Relaxed surfaces of SnAu5 (R32)

Miller indices refer to the conventional cell with roughly a = 5.1 Å, c = 14.5 Å. A slab's termination, or an adsorbate's site, needn't be the most stable one. Unless it was free, the lattice is the bulk crystal's, which may come from another functional.

A (11-20) slab (25 Au and 5 Sn atoms), relaxed in r2SCAN with the first 12 atoms held:
30
Lattice="5.6732 0 0 1.0298 7.5807 0 0 0 25.4255" pbc="T T F"
Au 2.074 1.245 10.549
Au 4.629 6.336 10.549
Au 0.515 3.79 10.587
Sn 0 0 12.273
Au 4.086 2.503 12.273
Au 2.617 5.078 12.273
Au 1.277 2.545 13.115
Au 5.425 5.035 13.115
Au 2.837 0 13.153
Au 4.939 1.288 14.839
Sn 3.351 3.79 14.839
Au 1.764 6.293 14.839
Sn 0 0 7.163
Au 4.067 2.562 7.317
Au 2.636 5.019 7.317
Au 1.244 2.52 7.761
Au 5.459 5.06 7.761
Au 2.837 0 7.939
Au 4.967 1.257 9.736
Au 1.736 6.324 9.736
Sn 3.351 3.79 9.777
Au 2.073 1.252 15.55
Au 0.515 3.79 15.599
Au 4.63 6.329 15.55
Sn 0 0 17.605
Au 4.107 2.536 17.791
Au 2.596 5.044 17.791
Au 2.837 0 18.008
Au 1.287 2.541 18.008
Au 5.416 5.04 18.008

A (01-12) slab (20 Au and 4 Sn atoms), relaxed in r2SCAN:
24
Lattice="5.1325 0 0 0 5.6732 0 0 0 28.2262" pbc="T T F"
Au 0.473 1.022 7.456
Au 0.936 3.886 7.494
Au 3.48 4.886 7.833
Sn 3.019 2.063 7.873
Au 5.001 2.63 9.879
Au 0.652 5.377 9.911
Au 2.465 1.747 10.656
Au 3.212 4.582 10.911
Sn 4.981 0.991 12.265
Au 0.832 3.8 12.305
Au 2.428 0.324 13.395
Au 3.379 3.11 13.447
Au 0.813 2.301 14.779
Au 4.994 5.087 14.831
Au 3.398 1.611 15.921
Sn 2.415 4.42 15.961
Au 0.646 0.829 17.315
Au 5.031 3.664 17.57
Au 3.218 0.034 18.315
Au 2.435 2.781 18.347
Au 0.913 0.525 20.393
Sn 0.453 3.348 20.353
Au 3.503 1.525 20.732
Au 3.039 4.389 20.771

A (10-11) slab (40 Au and 8 Sn atoms), relaxed in r2SCAN with the first 26 atoms held:
48
Lattice="5.6732 0 0 -1.0298 9.1548 0 0 0 31.2802" pbc="T T F"
Sn 2.322 1.7 11.39
Sn 4.643 6.277 11.39
Au 1.044 4.28 12.119
Au 3.366 8.858 12.119
Au 3.909 3.772 12.793
Au 0.557 8.35 12.793
Au 0.248 1.765 13.515
Au 2.569 6.342 13.515
Au 3.056 1.327 14.237
Au -0.295 5.905 14.237
Au 1.807 3.893 14.911
Au 4.129 8.471 14.911
Sn 4.643 3.4 15.64
Sn 1.292 7.977 15.64
Au 1.044 1.403 16.369
Au 3.366 5.98 16.369
Au 3.909 0.895 17.043
Au 0.557 5.472 17.043
Au 2.569 3.464 17.765
Au -0.782 8.042 17.765
Au -0.295 3.027 18.487
Au 2.026 7.605 18.487
Au 1.807 1.016 19.161
Au 4.129 5.593 19.161
Sn 4.643 0.522 19.89
Sn 1.292 5.1 19.89
Sn -0.01 0.178 7.242
Au 4.198 2.434 8.113
Au 0.905 7.063 8.176
Au 3.795 6.951 8.306
Au 1.42 2.143 8.531
Au 2.563 4.593 8.877
Au -0.237 4.683 9.115
Au 3.401 0.037 9.267
Au -0.387 8.865 10.061
Au 5.154 2.283 10.769
Au 1.909 6.64 10.767
Au 3.393 3.043 20.514
Au -0.207 7.716 20.517
Au 0.732 2.551 21.275
Au 5.024 4.982 21.948
Au 2.244 4.72 22.67
Au 3.56 7.129 22.801
Au 0.293 0.318 22.978
Au 0.79 7.072 23.009
Au 4.309 2.659 23.223
Au 3.128 0.238 23.333
Sn 1.626 2.472 24.119

A (0001) slab (15 Au and 3 Sn atoms), relaxed in r2SCAN with the first 6 atoms held:
18
Lattice="5.1325 0 0 -2.5663 4.4449 0 0 0 26.4206" pbc="T T F"
Sn 2.566 1.482 12.024
Au 0 2.963 11.978
Au 0 0 12.07
Au 0.843 1.503 14.443
Au -1.686 2.963 14.443
Au 0.843 4.423 14.443
Au 0 0 7.146
Sn 0 2.963 7.095
Au 2.566 1.482 7.221
Au 0.836 1.485 9.61
Au -1.698 2.979 9.61
Au 0.862 4.426 9.61
Au 2.566 1.482 16.81
Au 0 2.963 16.838
Sn 0 0 16.929
Au 3.412 0 19.308
Au 0.86 1.49 19.308
Au -1.706 2.955 19.308
